Relaxed structures: Fm-3m TiN(100) on I41/amd NbBO4(110)

8 cells of TiN(100) on 3 of NbBO4(110), with [010] along [1-10]; the film is strained by +3.9% and −2.9% in the plane and +0.1% along its normal. The learned potential PET-MAD placed the film on the substrate, for up to three pairs of terminations. DFT then relaxed up to 6 Å on each side of the interface, with the rest of the substrate held and the rest of the film rigid, and the same atoms of each slab alone.

The interface (24 B, 48 N, 24 Nb, 96 O and 48 Ti atoms), relaxed in r2SCAN+rVV10:
240
Lattice="-7.4594 4.6517 0 -0.6216 -9.3035 0 0 0 43.2" pbc="T T F"
O -1.902 -8.26 6.641
O -1.602 -5.699 6.631
O -4.181 -3.608 6.641
O -3.882 -1.047 6.631
O -6.461 1.044 6.641
O -6.161 3.604 6.631
B -1.761 -6.979 7.386
B -4.04 -2.328 7.386
B -6.319 2.324 7.386
Nb -5.492 -4.651 7.61
Nb -0.312 -4.651 7.61
Nb -2.591 0.001 7.61
O -2.998 -7.244 8.248
O -5.278 -2.592 8.248
O -7.557 2.059 8.248
O -0.536 -6.702 8.265
O -2.815 -2.051 8.265
O -5.095 2.601 8.265
O -4.096 -5.02 8.972
O -6.89 -4.279 8.965
O -1.71 -4.279 8.965
O -6.375 -0.368 8.972
O -1.195 -0.368 8.972
O -3.989 0.373 8.965
Nb -4.352 -6.976 9.723
Nb -6.631 -2.324 9.723
Nb -1.451 -2.324 9.723
B -2.901 -4.651 9.758
B -5.181 0.001 9.758
B -0.001 0.001 9.758
O -0.772 -8.083 10.53
O -2.745 -5.873 10.525
O -3.052 -3.432 10.53
O -5.024 -1.221 10.525
O -5.331 1.22 10.53
O -7.304 3.431 10.525
O -5.334 -5.877 11.142
O -5.647 -3.426 11.141
O -0.467 -3.426 11.141
O -7.613 -1.225 11.142
O -2.433 -1.225 11.142
O -2.746 1.226 11.141
Nb -1.761 -6.978 11.927
B -5.491 -4.652 11.927
B -0.311 -4.652 11.927
Nb -4.04 -2.326 11.927
B -2.59 0 11.927
Nb -6.32 2.326 11.927
O -6.665 -5.049 12.713
O -1.485 -5.049 12.713
O -4.317 -4.254 12.713
O -3.764 -0.397 12.713
O -6.596 0.398 12.713
O -1.416 0.398 12.713
O -3.178 -6.58 13.339
O -7.804 -2.723 13.339
O -2.624 -2.723 13.339
O -5.457 -1.928 13.339
O -0.277 -1.928 13.339
O -4.904 1.928 13.339
Nb -2.901 -4.652 14.124
B -6.631 -2.326 14.124
B -1.45 -2.326 14.124
Nb -5.18 0 14.124
Nb 0 0 14.124
B -3.73 2.326 14.124
O -4.511 -5.749 14.91
O -6.471 -3.555 14.91
O -1.291 -3.555 14.91
O -6.79 -1.097 14.91
O -1.61 -1.097 14.91
O -3.57 1.097 14.91
O -1.602 -8.207 15.537
O -1.921 -5.749 15.537
O -3.881 -3.555 15.537
O -4.2 -1.097 15.537
O -6.16 1.097 15.537
O -6.479 3.555 15.537
B -1.761 -6.978 16.322
Nb -5.491 -4.652 16.322
Nb -0.311 -4.652 16.322
B -4.04 -2.326 16.322
Nb -2.59 0 16.322
B -6.32 2.326 16.322
O -2.935 -7.375 17.108
O -0.587 -6.58 17.108
O -5.214 -2.723 17.108
O -2.867 -1.928 17.108
O -7.494 1.928 17.108
O -5.146 2.723 17.108
O -4.075 -5.049 17.734
O -6.907 -4.254 17.734
O -1.727 -4.254 17.734
O -6.354 -0.397 17.734
O -1.174 -0.397 17.734
O -4.006 0.398 17.734
B -2.901 -4.652 18.52
Nb -6.631 -2.326 18.52
Nb -1.45 -2.326 18.52
B -5.18 0 18.52
B 0 0 18.52
Nb -3.73 2.326 18.52
O -0.773 -8.075 19.304
O -2.72 -5.874 19.289
O -3.054 -3.441 19.345
O -5.035 -1.24 19.302
O -5.323 1.228 19.321
O -7.3 3.425 19.314
O -0.433 -3.421 19.948
O -2.432 -1.255 19.937
O -2.738 1.201 19.857
O -5.294 -5.887 20
O -5.645 -3.427 19.988
O -7.582 -1.214 19.962
Nb -1.759 -6.962 20.666
B -5.501 -4.657 20.749
B -7.702 0.026 20.736
B -2.622 -0.009 20.653
Nb -4.064 -2.321 20.75
Nb -6.305 2.315 20.76
O -3.816 -0.402 21.408
O -6.701 -5.04 21.493
O -1.429 -5.003 21.537
O -1.462 0.425 21.451
O -4.372 -4.239 21.644
O -6.576 0.438 21.563
O -3.22 -6.562 21.944
O -7.872 -2.703 22.146
O -0.308 -1.928 22.186
O -2.725 -2.613 22.277
O -5.477 -1.948 22.408
O -5.003 2.103 22.402
Nb -2.836 -4.639 22.802
Nb -0.072 0.013 22.775
B -4.205 -7.056 22.939
Nb -5.063 0.026 22.928
B -1.496 -2.221 23.046
B -6.769 -2.304 23.083
O -3.442 0.938 23.477
O -6.799 -3.699 23.849
O -1.494 -0.886 23.767
O -3.867 -5.972 23.934
O -1.398 -3.373 23.887
O -7.119 -1.2 23.89
Ti -7.673 -1.248 25.781
N -1.373 -7.603 25.857
Ti -3.339 -6.388 25.925
Ti -6.89 -4.108 25.924
Ti -1.012 -3.038 25.89
N -2.955 -1.785 25.95
Ti -1.763 -0.12 25.869
N -6.634 0.571 25.924
N -7.387 3.424 25.918
N -5.131 -5.235 26.021
N -2.14 -4.729 25.959
N -5.817 -2.364 26.008
Ti -4.776 -0.593 25.983
N -3.733 1.169 26.024
Ti -4.046 -3.476 26.081
Ti -5.589 2.321 26.093
Ti -1.373 -7.587 28.003
N -3.242 -6.423 28.007
Ti -2.067 -4.743 28.035
N -6.956 -4.108 28.012
N -3.999 -3.52 28.037
N -1.047 -2.953 27.991
N -7.734 -1.204 27.969
N -4.783 -0.607 28.026
N -1.818 -0.037 27.969
N -5.58 2.3 28.039
Ti -7.504 3.502 28.037
Ti -5.098 -5.253 28.098
Ti -5.936 -2.313 28.077
Ti -2.933 -1.744 28.057
Ti -6.636 0.507 28.061
Ti -3.594 1.07 28.056
N -1.361 -7.598 30.143
Ti -3.288 -6.395 30.13
Ti -6.903 -4.138 30.128
Ti -3.978 -3.535 30.131
Ti -1.032 -2.96 30.116
Ti -7.76 -1.195 30.129
Ti -4.807 -0.589 30.136
Ti -1.791 -0.052 30.117
Ti -5.586 2.313 30.131
N -5.093 -5.261 30.185
N -2.134 -4.693 30.155
N -5.875 -2.353 30.17
N -2.914 -1.772 30.163
N -6.65 0.54 30.162
N -3.688 1.129 30.165
N -7.431 3.459 30.152
N -3.226 -6.43 32.235
N -6.956 -4.104 32.235
N -4.003 -3.523 32.235
N -1.05 -2.942 32.235
N -7.733 -1.197 32.235
N -4.78 -0.616 32.235
N -1.827 -0.034 32.235
N -5.557 2.292 32.235
Ti -1.364 -7.592 32.264
Ti -5.093 -5.266 32.264
Ti -2.141 -4.684 32.264
Ti -5.87 -2.358 32.264
Ti -2.918 -1.777 32.264
Ti -6.647 0.549 32.264
Ti -3.695 1.13 32.264
Ti -7.424 3.456 32.264
Ti -3.226 -6.433 34.343
Ti -6.956 -4.107 34.343
Ti -4.003 -3.525 34.343
Ti -1.05 -2.944 34.343
Ti -7.733 -1.199 34.343
Ti -4.78 -0.618 34.343
Ti -1.828 -0.036 34.343
Ti -5.557 2.289 34.343
N -1.361 -7.595 34.364
N -5.091 -5.269 34.364
N -2.138 -4.687 34.364
N -5.868 -2.361 34.364
N -2.915 -1.78 34.364
N -6.645 0.546 34.364
N -3.692 1.127 34.364
N -7.422 3.453 34.364
Ti -1.359 -7.596 36.341
Ti -5.088 -5.27 36.341
Ti -2.136 -4.688 36.341
Ti -5.865 -2.362 36.341
Ti -2.913 -1.781 36.341
Ti -6.643 0.545 36.341
Ti -3.69 1.126 36.341
Ti -7.42 3.452 36.341
N -3.224 -6.431 36.524
N -6.953 -4.105 36.524
N -4.001 -3.524 36.524
N -1.048 -2.942 36.524
N -7.73 -1.198 36.524
N -4.778 -0.616 36.524
N -1.825 -0.035 36.524
N -5.555 2.291 36.524

The strained slab of Fm-3m TiN(100) alone (48 N and 48 Ti atoms), relaxed in r2SCAN+rVV10:
96
Lattice="-7.4594 4.6517 0 -0.6216 -9.3035 0 0 0 24" pbc="T T F"
N -1.31 -7.575 6.697
N -5.04 -5.249 6.697
N -2.087 -4.667 6.697
N -5.816 -2.342 6.697
N -2.864 -1.76 6.697
N -6.594 0.566 6.697
N -3.641 1.147 6.697
N -7.371 3.473 6.697
Ti -3.174 -6.412 6.869
Ti -6.905 -4.086 6.869
Ti -3.952 -3.504 6.869
Ti -0.999 -2.924 6.869
Ti -7.681 -1.179 6.869
Ti -4.729 -0.597 6.869
Ti -1.775 -0.016 6.869
Ti -5.506 2.311 6.869
N -3.175 -6.412 8.835
N -6.904 -4.086 8.835
N -3.952 -3.504 8.835
N -0.999 -2.923 8.835
N -7.681 -1.179 8.835
N -4.729 -0.597 8.835
N -1.776 -0.016 8.835
N -5.506 2.31 8.835
Ti -1.311 -7.574 8.885
Ti -5.038 -5.25 8.885
Ti -2.087 -4.668 8.885
Ti -5.817 -2.341 8.885
Ti -2.865 -1.76 8.885
Ti -6.593 0.565 8.885
Ti -3.64 1.147 8.885
Ti -7.371 3.473 8.885
Ti -3.175 -6.412 10.929
Ti -6.903 -4.087 10.929
Ti -3.952 -3.504 10.929
Ti -0.999 -2.923 10.929
Ti -7.681 -1.179 10.929
Ti -4.728 -0.597 10.929
Ti -1.775 -0.017 10.929
Ti -5.507 2.311 10.929
N -1.31 -7.575 10.979
N -5.039 -5.249 10.978
N -2.087 -4.668 10.978
N -5.816 -2.341 10.979
N -2.864 -1.76 10.978
N -6.593 0.566 10.979
N -3.641 1.147 10.978
N -7.371 3.474 10.979
N -3.174 -6.413 13.043
N -6.903 -4.087 13.043
N -3.951 -3.505 13.043
N -0.998 -2.924 13.043
N -7.68 -1.179 13.043
N -4.728 -0.598 13.043
N -1.775 -0.017 13.043
N -5.505 2.309 13.043
Ti -1.311 -7.574 13.072
Ti -5.041 -5.248 13.072
Ti -2.088 -4.667 13.072
Ti -5.818 -2.341 13.072
Ti -2.865 -1.759 13.072
Ti -6.595 0.567 13.072
Ti -3.642 1.148 13.072
Ti -7.372 3.474 13.072
N -1.308 -7.577 15.173
Ti -3.174 -6.415 15.151
N -5.038 -5.251 15.173
N -2.085 -4.67 15.173
Ti -6.903 -4.089 15.151
Ti -3.951 -3.508 15.151
Ti -0.998 -2.926 15.151
N -5.815 -2.344 15.173
N -2.862 -1.762 15.173
Ti -7.68 -1.182 15.151
Ti -4.728 -0.6 15.151
Ti -1.775 -0.019 15.151
N -6.592 0.564 15.173
N -3.639 1.145 15.173
Ti -5.505 2.307 15.151
N -7.369 3.471 15.173
Ti -1.306 -7.578 17.15
Ti -5.036 -5.252 17.15
Ti -2.083 -4.671 17.15
Ti -5.813 -2.345 17.15
Ti -2.86 -1.763 17.15
Ti -6.59 0.562 17.15
Ti -3.637 1.144 17.15
Ti -7.367 3.47 17.15
N -3.171 -6.413 17.333
N -6.901 -4.087 17.333
N -3.948 -3.506 17.333
N -0.995 -2.925 17.333
N -7.678 -1.18 17.333
N -4.725 -0.599 17.333
N -1.772 -0.017 17.333
N -5.502 2.309 17.333
